Relaxed structures: R-3m RbHoS2(10-14) on F-43m GaAs(110)

2 cells of RbHoS2(10-14) on 3 of GaAs(110), with [1-210] along [1-10]; the film is strained by −0.7% and −4.9% in the plane and +1.5% along its normal. The learned potential PET-MAD placed the film on the substrate, for up to three pairs of terminations. DFT then relaxed up to 6 Å on each side of the interface, with the rest of the substrate held and the rest of the film rigid, and the same atoms of each slab alone.

The interface (36 As, 36 Ga, 14 Ho, 14 Rb and 28 S atoms), relaxed in r2SCAN+rVV10:
128
Lattice="3.9949 0 0 0 16.9491 0 0 0 57.6" pbc="T T F"
As 3.987 1.229 6.873
As 3.987 6.878 6.873
As 3.987 12.528 6.873
Ga 1.99 2.421 7.542
Ga 1.99 8.071 7.542
Ga 1.99 13.72 7.542
Ga 3.994 0.015 9.026
Ga 3.994 5.665 9.026
Ga 3.994 11.314 9.026
As 1.995 4.246 9.126
As 1.995 9.896 9.126
As 1.995 15.546 9.126
As 3.994 1.387 11.092
Ga 1.997 2.811 11.123
As 3.994 7.037 11.092
Ga 1.997 8.46 11.123
As 3.994 12.687 11.092
Ga 1.997 14.11 11.123
Ga 0 0 13.105
As 1.998 4.237 13.105
Ga 0 5.65 13.105
As 1.998 9.887 13.105
Ga 0 11.299 13.105
As 1.998 15.537 13.105
As 0 1.412 15.103
Ga 1.998 2.825 15.103
As 0 7.062 15.103
Ga 1.998 8.475 15.103
As 0 12.712 15.103
Ga 1.998 14.124 15.103
Ga 0 0 17.1
As 1.998 4.237 17.1
Ga 0 5.65 17.1
As 1.998 9.887 17.1
Ga 0 11.299 17.1
As 1.998 15.537 17.1
As 0 1.412 19.098
Ga 1.998 2.825 19.098
As 0 7.062 19.098
Ga 1.998 8.475 19.098
As 0 12.712 19.098
Ga 1.998 14.124 19.098
Ga 0 0 21.095
As 1.998 4.237 21.095
Ga 0 5.65 21.095
As 1.998 9.887 21.095
Ga 0 11.299 21.095
As 1.998 15.537 21.095
As 0 1.412 23.092
Ga 1.998 2.825 23.092
As 0 7.062 23.092
Ga 1.998 8.475 23.092
As 0 12.712 23.092
Ga 1.998 14.124 23.092
As 1.997 4.223 25.035
Ga 3.995 5.578 24.973
As 1.995 9.978 25.052
Ga 0.002 16.913 25.116
Ga 3.993 11.398 25.212
As 1.999 15.46 25.177
As 3.993 7.078 26.852
Ga 1.995 8.429 26.889
As 0 1.492 27.044
Ga 1.998 2.866 27.049
Ga 1.998 14.143 27.319
As 0 12.634 27.437
Ga 0.001 5.387 28.505
Ga 3.993 0.183 29.083
As 1.999 4.206 29.099
As 1.995 9.314 29.094
Ga 3.992 10.648 29.185
As 1.996 15.721 29.214
S 3.992 1.482 31.091
Rb 1.994 12.995 31.107
S 3.992 10.601 31.68
Ho 1.994 8.695 32.027
Ho 1.995 16.767 31.978
Rb 1.99 4.155 32.255
S 3.991 6.881 32.297
S 3.992 15.049 32.516
S 1.994 0.467 34.621
S 1.994 8.934 34.727
Rb 3.992 11.478 34.841
Ho 3.992 7.125 35.063
Ho 3.992 15.56 35.116
Rb 3.992 2.829 35.24
S 1.994 5.297 35.378
S 1.994 13.81 35.457
S 3.992 7.32 37.84
S 3.992 15.794 37.84
Rb 1.994 1.243 38.116
Ho 1.994 5.482 38.114
Rb 1.994 9.717 38.116
Ho 1.994 13.956 38.114
S 3.99 3.641 38.393
S 3.99 12.116 38.393
S 1.995 5.593 40.857
S 1.995 14.068 40.857
Ho 3.991 3.755 41.131
Rb 3.992 7.991 41.133
Ho 3.991 12.229 41.131
Rb 3.992 16.465 41.133
S 1.993 1.914 41.41
S 1.993 10.389 41.41
S 3.992 3.866 43.874
S 3.992 12.341 43.874
Ho 1.994 2.028 44.148
Ho 1.994 10.503 44.148
Rb 1.994 6.264 44.15
Rb 1.994 14.738 44.15
S 3.99 0.188 44.427
S 3.99 8.662 44.427
S 1.994 2.137 46.923
S 1.994 10.611 46.923
Ho 3.991 0.35 47.188
Ho 3.991 8.825 47.188
Rb 3.993 4.509 47.26
Rb 3.993 12.984 47.26
S 1.992 6.957 47.355
S 1.992 15.432 47.355
S 3.99 0.349 49.965
Ho 1.993 6.945 49.996
S 3.99 8.823 49.965
Ho 1.993 15.419 49.996
S 3.991 5.259 50.507
S 3.991 13.734 50.507
Rb 1.996 2.759 50.686
Rb 1.996 11.233 50.686

The strained slab of R-3m RbHoS2(10-14) alone (14 Ho, 14 Rb and 28 S atoms), relaxed in r2SCAN+rVV10:
56
Lattice="3.9949 0 0 0 16.9491 0 0 0 33.6" pbc="T T F"
Rb 1.994 4.705 7.278
Rb 1.994 13.18 7.28
S 3.99 2.187 7.459
S 3.99 10.661 7.458
Ho 1.992 0.512 7.985
S 3.99 7.125 8.011
Ho 1.993 8.986 7.984
S 3.99 15.599 8.011
S 1.993 0.51 10.592
S 1.993 8.985 10.592
Rb 3.991 2.972 10.713
Rb 3.99 11.446 10.712
Ho 3.99 7.128 10.769
Ho 3.99 15.602 10.77
S 1.993 5.357 11.031
S 1.993 13.832 11.031
S 3.99 7.303 13.512
S 3.99 15.778 13.512
Rb 1.993 1.226 13.789
Ho 1.992 5.465 13.786
Rb 1.993 9.701 13.789
Ho 1.992 13.939 13.786
S 3.989 3.624 14.066
S 3.989 12.099 14.066
S 1.993 5.576 16.529
S 1.993 14.051 16.529
Ho 3.989 3.738 16.803
Rb 3.99 7.974 16.805
Ho 3.989 12.213 16.803
Rb 3.99 16.448 16.805
S 1.991 1.897 17.082
S 1.991 10.372 17.082
S 3.99 3.849 19.546
S 3.99 12.324 19.546
Ho 1.992 2.011 19.82
Rb 1.993 6.247 19.822
Ho 1.992 10.486 19.82
Rb 1.993 14.722 19.822
S 3.989 0.171 20.099
S 3.989 8.645 20.099
S 1.992 2.12 22.595
S 1.992 10.594 22.595
Ho 3.989 0.333 22.86
Rb 3.991 4.493 22.933
Ho 3.989 8.808 22.86
Rb 3.991 12.967 22.933
S 1.99 6.941 23.027
S 1.99 15.415 23.027
S 3.989 0.332 25.637
S 3.989 8.807 25.637
Ho 1.991 6.928 25.669
Ho 1.991 15.402 25.669
S 3.989 5.243 26.18
S 3.989 13.717 26.18
Rb 1.995 2.742 26.358
Rb 1.995 11.216 26.358
